Relaxed structures: Mg4Ag8Ga4OF27

A second O atom was put on F sites at different distances from the first, in O-doped MgAg2GaF7. All runs used one cell of 44 atoms, in which the atoms and the lattice relaxed.

MgAg2GaF7 (Pm), relaxed in r2SCAN+rVV10:
{"group": "Pm", "cell": {"a": 7.618, "b": 7.226, "c": 10.141, "beta": 90.0}, "sites": [["Ag", "1a", 0.0019, 0, 0.9886], ["Ag", "1a", 0.9964, 0, 0.4927], ["Ag", "1b", 0.4961, 0.5, 0.5069], ["Ag", "1b", 0.5021, 0.5, 0.0111], ["Ag", "2c", 0.2581, 0.2521, 0.7502], ["Ag", "2c", 0.7581, 0.2479, 0.2497], ["F", "1a", 0.1517, 0, 0.2501], ["F", "1a", 0.2719, 0, 0.5963], ["F", "1a", 0.2915, 0, 0.9116], ["F", "1a", 0.7073, 0, 0.4116], ["F", "1a", 0.7278, 0, 0.0949], ["F", "1a", 0.8452, 0, 0.7502], ["F", "1b", 0.2072, 0.5, 0.5883], ["F", "1b", 0.2279, 0.5, 0.9051], ["F", "1b", 0.345, 0.5, 0.2502], ["F", "1b", 0.6518, 0.5, 0.7503], ["F", "1b", 0.7717, 0.5, 0.4037], ["F", "1b", 0.7916, 0.5, 0.0883], ["F", "2c", 0.0637, 0.3133, 0.3786], ["F", "2c", 0.0828, 0.3092, 0.1074], ["F", "2c", 0.4147, 0.1907, 0.393], ["F", "2c", 0.4351, 0.1865, 0.1217], ["F", "2c", 0.5639, 0.1867, 0.6214], ["F", "2c", 0.5827, 0.1908, 0.8926], ["F", "2c", 0.9147, 0.3093, 0.607], ["F", "2c", 0.9353, 0.3135, 0.8782], ["Ga", "1a", 0.4912, 0, 0.504], ["Ga", "1a", 0.5074, 0, 0.0045], ["Ga", "1b", 0.0076, 0.5, 0.9955], ["Ga", "1b", 0.991, 0.5, 0.496], ["Mg", "2c", 0.2494, 0.2496, 0.25], ["Mg", "2c", 0.7495, 0.2504, 0.7501]]}
